Relaxed crystal structures

LaPtPO (P63/mmc), relaxed in r2SCAN+rVV10:
{"group": "P6_3/mmc", "cell": {"a": 3.924, "c": 22.467}, "sites": [["La", "4f", "1/3", "2/3", 0.0702], ["Pt", "4f", "1/3", "2/3", 0.692], ["P", "4e", 0, 0, 0.1711], ["O", "4f", "1/3", "2/3", 0.5389]]}

LaPtPO (P4/nmm), relaxed in r2SCAN+rVV10:
{"group": "P4/nmm", "origin": 2, "cell": {"a": 4.198, "c": 8.092}, "sites": [["La", "2c", 0.25, 0.25, 0.1422], ["Pt", "2b", 0.75, 0.25, 0.5], ["P", "2c", 0.25, 0.25, 0.6439], ["O", "2a", 0.75, 0.25, 0]]}

LaPtPO (I4/mmm), relaxed in r2SCAN+rVV10:
{"group": "I4/mmm", "cell": {"a": 4.04, "c": 17.027}, "sites": [["La", "4e", 0, 0, 0.3225], ["Pt", "4c", 0, 0.5, 0], ["P", "4e", 0, 0, 0.0823], ["O", "4d", 0, 0.5, 0.25]]}

AcPtPO (I4/mmm), no spin, relaxed in r2SCAN+rVV10:
{"group": "I4/mmm", "cell": {"a": 4.112, "c": 17.565}, "sites": [["Ac", "4e", 0, 0, 0.3252], ["Pt", "4c", 0, 0.5, 0], ["P", "4e", 0, 0, 0.0777], ["O", "4d", 0, 0.5, 0.25]]}

AcPtPO (P4/nmm), no spin, relaxed in r2SCAN+rVV10:
{"group": "P4/nmm", "origin": 2, "cell": {"a": 4.272, "c": 8.381}, "sites": [["Ac", "2c", 0.25, 0.25, 0.1484], ["Pt", "2b", 0.75, 0.25, 0.5], ["P", "2c", 0.25, 0.25, 0.633], ["O", "2a", 0.75, 0.25, 0]]}

LaPtPO (P21/m), relaxed in r2SCAN+rVV10:
{"group": "P2_1/m", "cell": {"a": 8.424, "b": 4.366, "c": 7.989, "beta": 90.5}, "sites": [["La", "2e", 0.377, 0.25, 0.1405], ["La", "2e", 0.8721, 0.25, 0.1365], ["O", "2e", 0.125, 0.25, -0.0098], ["O", "2e", 0.6222, 0.25, -0.004], ["Pt", "2e", 0.0862, 0.25, 0.4514], ["Pt", "2e", 0.3901, 0.25, 0.6142], ["P", "2e", 0.3711, 0.75, 0.5466], ["P", "2e", 0.1622, 0.75, 0.3782]]}

LaPtPO (C2/c), relaxed in r2SCAN+rVV10:
{"group": "C2/c", "cell": {"a": 17.477, "b": 4.053, "c": 8.076, "beta": 103.36}, "sites": [["La", "8f", 0.1775, 0.0002, 0.3388], ["Pt", "4a", 0, 0, 0], ["Pt", "4e", 0, 0.4642, 0.25], ["P", "8f", 0.082, 0.5, 0.041], ["O", "8f", 0.2499, 0.4997, 0.3749]]}

LaPtPO (C2/m), relaxed in r2SCAN+rVV10:
{"group": "C2/m", "cell": {"a": 11.505, "b": 11.505, "c": 8.907, "beta": 108.84}, "sites": [["La", "4i", 0.1611, 0, 0.145], ["La", "4i", 0.3386, 0, 0.855], ["La", "8j", 0.0888, 0.2501, 0.8553], ["Pt", "8j", 0.1176, 0.1351, 0.5], ["Pt", "8j", 0.1351, 0.3824, 0.5], ["P", "4i", 0.04, 0, 0.66], ["P", "4i", 0.46, 0, 0.3399], ["P", "8j", 0.2088, 0.25, 0.3354], ["O", "4g", 0, 0.1251, 0], ["O", "4g", 0, 0.3754, 0], ["O", "8j", 0.2498, 0.1249, 0]]}

LaPtPO (P-1), relaxed in r2SCAN+rVV10:
{"group": "P-1", "cell": {"a": 5.817, "b": 5.82, "c": 25.942, "alpha": 93.22, "beta": 93.22, "gamma": 89.9}, "sites": [["La", "2i", 0.1604, 0.4144, 0.1492], ["La", "2i", 0.189, 0.9391, 0.2415], ["La", "2i", 0.2361, 0.4945, 0.4538], ["La", "2i", 0.2592, 0.0176, 0.5462], ["La", "2i", 0.318, 0.5681, 0.7585], ["La", "2i", 0.3357, 0.0896, 0.8508], ["Pt", "2i", 0.0379, 0.7878, 0.6516], ["Pt", "2i", 0.1143, 0.3645, 0.9578], ["Pt", "2i", 0.1156, 0.8656, 0.96], ["Pt", "2i", 0.3857, 0.6357, 0.04], ["Pt", "2i", 0.3857, 0.136, 0.0432], ["Pt", "2i", 0.4621, 0.7123, 0.3485], ["P", "2i", 0.1, 0.8505, 0.3666], ["P", "2i", 0.1454, 0.8953, 0.0855], ["P", "2i", 0.1667, 0.4169, 0.6334], ["P", "2i", 0.3245, 0.3411, 0.3309], ["P", "2i", 0.3525, 0.6025, 0.9145], ["P", "2i", 0.409, 0.9254, 0.6691], ["O", "2i", 0.0005, 0.7505, 0.502], ["O", "2i", 0.075, 0.325, 0.8004], ["O", "2i", 0.0756, 0.8256, 0.803], ["O", "2i", 0.4239, 0.174, 0.1954], ["O", "2i", 0.4243, 0.6744, 0.1971], ["O", "2i", 0.4993, 0.2493, 0.4974]]}

La2PtP2O2 (P-421m), no spin, relaxed in r2SCAN+rVV10:
{"group": "P-42_1m", "cell": {"a": 5.881, "c": 7.754}, "sites": [["La", "4e", 0.7564, 0.2564, 0.1508], ["Pt", "2b", 0, 0, 0.5], ["P", "4e", 0.6342, 0.1342, 0.561], ["O", "2a", 0, 0, 0], ["O", "2c", 0, 0.5, -0.0168]]}

LaPt2PO (Cmcm), no spin, relaxed in r2SCAN+rVV10:
{"group": "Cmcm", "cell": {"a": 4.028, "b": 20.98, "c": 4.014}, "sites": [["La", "4c", 0, 0.309, 0.25], ["Pt", "4c", 0, 0.9496, 0.25], ["Pt", "4c", 0, 0.5539, 0.25], ["P", "4c", 0, 0.109, 0.25], ["O", "4c", 0, 0.75, 0.25]]}
